Relaxed surfaces of Hf2ON2 (P1)

Miller indices refer to the conventional cell with roughly a = 8.7 Å, b = 8.7 Å, c = 8.7 Å, alpha = 109.3°, beta = 109.5°, gamma = 109.4°. A slab's termination, or an adsorbate's site, needn't be the most stable one. Unless it was free, the lattice is the bulk crystal's, which may come from another functional.

A (-311) slab (96 Hf, 96 N and 48 O atoms), relaxed in r2SCAN+rVV10 with the first 80 atoms held:
240
Lattice="14.1655 0 0 7.0746 12.3297 0 0 0 31.5201" pbc="T T F"
N 14.387 1.747 13.275
N 3.513 1.902 13.309
O 15.868 4.647 13.327
O 8.499 11.069 13.543
N 5.439 4.497 13.572
N 12.68 5.031 13.57
O 19.829 10.97 13.628
N 6.933 1.966 13.688
N 14.01 7.618 13.693
O 8.602 4.852 13.796
N 10.699 7.667 13.849
N 7.257 8.1 13.809
Hf 12.636 2.887 14.106
Hf 10.689 5.536 14.105
Hf 3.609 5.591 14.085
Hf 9.133 9.033 14.091
Hf 10.395 12.135 14.099
Hf 8.913 2.713 14.243
Hf 6.825 6.025 14.157
Hf 1.818 2.634 14.275
Hf 12.359 8.884 14.295
Hf 5.112 2.653 14.434
Hf 5.315 8.883 14.408
Hf 14.157 -0.001 14.54
Hf 14.423 5.763 14.528
Hf 15.735 8.736 14.469
Hf 14.228 12.327 14.548
Hf 17.939 11.863 14.571
N 9.13 0.671 14.789
N 17.571 9.768 14.792
O 14.132 10.205 14.777
N 10.77 3.5 14.947
N 4.997 6.884 14.941
N 12.334 1.004 15.049
N 10.778 10.256 14.951
O 5.093 0.457 15.069
N 16.292 6.779 15.065
N 1.862 0.832 15.308
O 3.388 3.792 15.337
O 14.309 3.605 15.358
N 7.299 5.857 16.162
N 10.59 6.012 16.196
O 8.781 8.757 16.214
O 8.502 2.85 16.431
O 5.667 2.751 16.516
N 12.517 8.607 16.459
N 5.592 9.141 16.457
N 14.01 6.076 16.576
N 6.922 11.728 16.58
O 15.68 8.962 16.683
N 17.777 11.777 16.736
N 14.334 12.211 16.696
Hf 9.136 0.814 16.978
Hf 10.398 3.916 16.987
Hf 5.548 6.997 16.993
Hf 17.767 9.646 16.992
Hf 10.687 9.701 16.972
Hf 13.903 10.135 17.045
Hf 15.991 6.823 17.131
Hf 12.362 0.665 17.183
Hf 8.896 6.744 17.163
Hf 5.318 0.664 17.295
Hf 12.189 6.764 17.321
Hf 1.573 0.516 17.356
Hf 7.069 4.11 17.427
Hf 14.231 4.108 17.435
Hf 7.335 9.873 17.415
Hf 3.776 3.644 17.459
N 3.408 1.548 17.68
O 14.135 1.985 17.665
N 16.207 4.781 17.676
N 10.781 2.036 17.839
N 17.848 7.61 17.835
N 12.075 10.994 17.828
N 5.246 5.114 17.936
O 12.171 4.567 17.956
N 9.204 10.889 17.953
N 8.94 4.942 18.195
O 7.221 7.715 18.245
O 10.465 7.902 18.224
N 10.585 5.843 7.516
N 7.16 5.927 7.52
O 8.877 8.829 7.657
N 12.443 8.697 7.801
O 8.645 2.812 7.856
N 5.504 9.097 7.893
N 14.079 6.059 8.027
O 15.756 8.945 7.96
N 17.704 11.812 8.01
N 6.947 11.853 7.983
N 14.336 12.145 7.988
O 5.666 2.713 8.072
Hf 8.873 6.77 8.229
Hf 9.068 0.798 8.381
Hf 17.769 9.687 8.394
Hf 13.918 10.109 8.38
Hf 10.286 4.016 8.469
Hf 12.212 6.745 8.476
Hf 5.692 7.074 8.473
Hf 10.683 9.528 8.499
Hf 12.328 0.536 8.617
Hf 7.056 4.143 8.639
Hf 15.848 6.925 8.619
Hf 7.287 9.938 8.595
Hf 5.447 0.706 8.665
Hf 1.511 0.499 8.848
N 3.364 1.478 8.878
O 14.091 2.099 8.916
Hf 3.855 3.597 8.901
Hf 14.252 4.175 8.891
N 16.303 4.774 8.956
N 10.862 2.045 9.189
N 17.815 7.559 9.198
N 12.061 11 9.194
N 5.248 5.142 9.334
N 9.23 10.93 9.329
O 12.158 4.566 9.374
N 8.904 5.011 9.542
O 7.245 7.686 9.632
O 10.496 7.848 9.596
O 8.795 0.55 10.426
N 14.384 9.952 10.382
N 17.685 10.11 10.421
O 15.563 6.955 10.632
N 12.538 0.37 10.672
N 5.6 0.932 10.678
N 6.937 3.509 10.826
O 12.751 6.86 10.772
N 6.929 10.186 10.793
O 1.478 0.764 10.888
N 3.654 3.505 10.939
N 14.376 4.048 10.933
Hf 3.61 1.373 11.23
Hf 10.695 1.504 11.173
Hf 16.293 4.921 11.208
Hf 17.507 8.013 11.197
Hf 12.621 11.096 11.189
Hf 13.874 1.961 11.283
Hf 8.884 10.886 11.341
Hf 5.361 4.782 11.395
Hf 15.969 10.838 11.409
Hf 12.375 4.828 11.503
Hf 7.357 1.68 11.645
Hf 8.634 4.639 11.569
Hf 7.165 8.233 11.642
Hf 19.291 10.84 11.554
Hf 10.869 7.728 11.683
Hf 14.112 8.219 11.655
N 10.485 5.653 11.923
O 7.045 6.094 11.908
N 9.137 8.886 11.902
N 12.099 2.779 12.055
N 3.681 6.13 12.069
N 10.757 11.73 12.066
N 9.22 2.673 12.174
O 5.093 8.672 12.181
N 12.323 9.231 12.166
N 16.024 9.039 12.414
O 17.554 12.005 12.44
O 14.323 11.826 12.465
O 8.788 0.529 19.114
N 14.374 9.962 19.062
N 17.671 10.113 19.093
N 12.528 0.391 19.348
N 5.595 0.924 19.343
O 15.572 6.966 19.323
O 12.72 6.873 19.404
N 6.931 3.524 19.463
N 6.931 10.168 19.462
O 1.516 0.739 19.568
N 3.607 3.55 19.615
N 14.336 3.995 19.576
Hf 3.587 1.417 19.895
Hf 10.714 1.493 19.86
Hf 13.904 1.94 19.95
Hf 16.231 4.92 19.868
Hf 17.451 7.988 19.868
Hf 12.605 11.136 19.866
Hf 15.979 10.848 20.027
Hf 8.948 10.988 20.033
Hf 5.212 4.77 20.087
Hf 8.606 4.601 20.228
Hf 12.433 4.725 20.19
Hf 19.288 10.891 20.199
Hf 7.32 1.671 20.316
Hf 10.895 7.711 20.332
Hf 7.182 8.279 20.325
Hf 14.164 8.198 20.356
N 10.448 5.62 20.587
O 7.012 6.155 20.581
N 9.187 8.889 20.573
N 12.077 2.769 20.725
N 3.692 6.144 20.721
N 10.773 11.726 20.718
N 9.214 2.681 20.847
N 12.305 9.235 20.834
O 5.075 8.641 20.874
N 16.031 9.049 21.107
O 14.285 11.83 21.136
O 17.546 12.024 21.116
N 14.404 1.8 21.924
O 15.864 4.663 21.923
N 3.437 1.893 21.955
O 8.486 11.075 22.131
N 5.455 4.492 22.187
N 12.672 5.086 22.186
O 19.858 10.928 22.206
N 6.918 2 22.319
N 13.968 7.627 22.348
N 7.304 8.201 22.534
O 8.479 4.881 22.603
Hf 10.683 5.479 22.632
Hf 6.753 6.05 22.642
N 10.749 7.585 22.6
Hf 9.227 9.067 22.654
Hf 8.983 2.637 22.881
Hf 12.573 2.894 22.918
Hf 3.608 5.647 22.887
Hf 5.181 8.851 22.916
Hf 12.371 9.024 22.855
Hf 10.371 12.123 22.892
Hf 14.163 0.127 23.017
Hf 4.959 2.606 23.009
Hf 14.56 5.682 23.056
Hf 15.774 8.767 23.136
Hf 14.172 12.301 23.112
Hf 1.781 2.639 23.181
Hf 17.875 11.913 23.159
N 9.009 0.604 23.514
N 10.703 3.553 23.496
N 5.075 6.927 23.51
N 17.611 9.854 23.531
N 10.794 10.206 23.473
O 14.134 10.186 23.484
N 12.335 0.884 23.644
O 5.159 0.555 23.699
N 16.194 6.811 23.671
O 3.465 3.771 23.923
O 14.29 3.774 23.928
N 1.736 0.772 23.959
